Relaxed surfaces of CaBi2O6 (P321)

Miller indices refer to the conventional cell with roughly a = 9.4 Å, c = 5.0 Å. A slab's termination, or an adsorbate's site, needn't be the most stable one. Unless it was free, the lattice is the bulk crystal's, which may come from another functional.

A (10-10) slab with H added as an adsorbate (6 Bi, 3 Ca, 1 H and 18 O atoms, net moment 1 μB), relaxed in r2SCAN with the first 9 atoms held:
28
Lattice="5.1113 0 0 0 9.3263 0 0 0 22.7107" pbc="T T F"
O 1.524 1.313 6.237
O 1.785 4.608 6.58
O 1.51 7.603 6.667
Ca 0.275 2.972 7.139
Bi 2.411 9.321 7.396
Bi 2.476 6.051 7.72
O 3.704 7.767 8.159
O 3.687 1.499 8.314
O 4.095 4.723 8.28
O 1.402 0.283 9.184
O 1.288 3.231 9.208
O 1.274 6.261 9.414
Bi 2.576 1.815 10.128
Bi 0.034 4.681 10.061
Ca 5.076 8.153 10.137
O 3.872 6.222 10.765
O 3.889 3.251 10.948
O 3.633 0.263 11.143
O 1.493 1.691 11.913
O 1.031 4.712 11.886
O 1.405 7.615 12.325
Bi 2.666 5.969 12.418
Bi 2.673 0.142 13.017
Ca 4.943 3.037 13.04
H 4.839 7.514 13.151
O 3.879 7.546 13.36
O 3.332 4.599 13.648
O 4.078 1.235 14.002

A (10-10) slab with H added as an adsorbate (6 Bi, 3 Ca, 1 H and 18 O atoms, net moment 1 μB), relaxed in r2SCAN with the first 9 atoms held:
28
Lattice="5.1113 0 0 0 9.3263 0 0 0 22.7107" pbc="T T F"
O 1.524 1.313 6.237
O 1.785 4.608 6.58
O 1.51 7.603 6.667
Ca 0.275 2.972 7.139
Bi 2.411 9.321 7.396
Bi 2.476 6.051 7.72
O 3.704 7.767 8.159
O 3.687 1.499 8.314
O 4.095 4.723 8.28
O 1.404 0.304 9.192
O 1.273 3.241 9.232
O 1.257 6.266 9.381
Bi 2.575 1.837 10.112
Bi 0.021 4.72 10.079
Ca 5.057 8.154 10.132
O 3.852 6.233 10.793
O 3.887 3.246 10.932
O 3.646 0.323 11.178
O 1.463 1.708 11.933
O 1.034 4.705 11.897
O 1.384 7.658 11.959
Bi 2.622 6.049 12.453
Bi 2.502 0.001 12.905
Ca 4.881 3.069 13.008
O 3.323 4.617 13.615
O 3.533 7.607 13.588
O 4.024 1.241 14.076
H 4.297 0.66 14.793

A (10-10) slab with H added as an adsorbate (6 Bi, 3 Ca, 1 H and 18 O atoms, net moment 1 μB), relaxed in r2SCAN with the first 9 atoms held:
28
Lattice="5.1113 0 0 0 9.3263 0 0 0 22.7107" pbc="T T F"
O 1.524 1.313 6.237
O 1.785 4.608 6.58
O 1.51 7.603 6.667
Ca 0.275 2.972 7.139
Bi 2.411 9.321 7.396
Bi 2.476 6.051 7.72
O 3.704 7.767 8.159
O 3.687 1.499 8.314
O 4.095 4.723 8.28
O 1.408 0.295 9.174
O 1.22 3.204 9.233
O 1.311 6.224 9.444
Bi 2.548 1.831 10.105
Bi 0 4.694 10.1
Ca 5.095 8.158 10.104
O 3.94 6.257 10.854
O 3.789 3.283 10.969
O 3.75 0.366 11.101
O 1.441 1.543 11.895
O 1.007 4.547 11.921
O 1.356 7.917 12.017
Bi 2.562 6.052 12.429
Bi 2.659 9.318 12.832
Ca 4.863 2.782 12.967
O 3.492 7.565 13.62
O 3.599 4.615 13.786
O 3.532 1.291 14.025
H 3.939 5.218 14.461

A (10-10) slab (6 Bi, 3 Ca and 18 O atoms), relaxed in r2SCAN with the first 9 atoms held:
27
Lattice="5.1113 0 0 0 9.3263 0 0 0 22.7107" pbc="T T F"
O 1.524 1.313 6.237
O 1.785 4.608 6.58
O 1.51 7.603 6.667
Ca 0.275 2.972 7.139
Bi 2.411 9.321 7.396
Bi 2.476 6.051 7.72
O 3.704 7.767 8.159
O 3.687 1.499 8.314
O 4.095 4.723 8.28
O 1.391 0.306 9.165
O 1.251 3.235 9.249
O 1.264 6.244 9.399
Bi 2.553 1.827 10.104
Bi 5.109 4.71 10.103
Ca 5.109 8.131 10.103
O 3.841 6.243 10.806
O 3.716 0.306 11.043
O 3.854 3.237 10.957
O 1.422 1.502 11.895
O 1.011 4.724 11.927
O 1.403 7.769 12.05
Bi 2.631 6.05 12.487
Bi 2.697 9.32 12.812
Ca 4.829 2.973 13.069
O 3.598 7.599 13.537
O 3.319 4.604 13.625
O 3.588 1.311 13.971
